Relaxed crystal structures

AgScS2 (R3m), relaxed in r2SCAN:
{"group": "R3m", "cell": {"a": 3.743, "c": 20.627}, "sites": [["Ag", "3a", 0, 0, 0], ["Sc", "3a", 0, 0, 0.1506], ["S", "3a", 0, 0, 0.4107], ["S", "3a", 0, 0, 0.8825]]}

RbAg2Sc3Te6 (C2/m), relaxed in r2SCAN:
{"group": "C2/m", "cell": {"a": 17.732, "b": 4.239, "c": 10.855, "beta": 111.8}, "sites": [["Rb", "2a", 0, 0, 0], ["Ag", "4i", 0.2872, 0, 0.0856], ["Sc", "2c", 0, 0, 0.5], ["Sc", "4i", 0.2853, 0, 0.3603], ["Te", "4i", 0.1466, 0, 0.4439], ["Te", "4i", 0.3044, 0, 0.8379], ["Te", "4i", 0.4352, 0, 0.3009]]}

AgScTe2 (P-421m), relaxed in r2SCAN:
{"group": "P-42_1m", "cell": {"a": 6.929, "c": 4.485}, "sites": [["Ag", "2a", 0, 0, 0], ["Sc", "2c", 0, 0.5, 0.198], ["Te", "4e", 0.1999, 0.6999, 0.71]]}

Rb2AgScCl6 (Fm-3m), relaxed in r2SCAN:
{"group": "Fm-3m", "cell": {"a": 10.361}, "sites": [["Rb", "8c", 0.25, 0.25, 0.25], ["Ag", "4a", 0, 0, 0], ["Sc", "4b", 0.5, 0.5, 0.5], ["Cl", "24e", 0.2603, 0, 0]]}

Rb2AgScBr6 (Fm-3m), relaxed in r2SCAN:
{"group": "Fm-3m", "cell": {"a": 10.923}, "sites": [["Rb", "8c", 0.25, 0.25, 0.25], ["Ag", "4a", 0, 0, 0], ["Sc", "4b", 0.5, 0.5, 0.5], ["Br", "24e", 0.258, 0, 0]]}

AgScS2 (P-3m1), relaxed in r2SCAN:
{"group": "P-3m1", "cell": {"a": 3.719, "c": 6.439}, "sites": [["Ag", "1a", 0, 0, 0], ["Sc", "1b", 0, 0, 0.5], ["S", "2d", "1/3", "2/3", 0.2744]]}
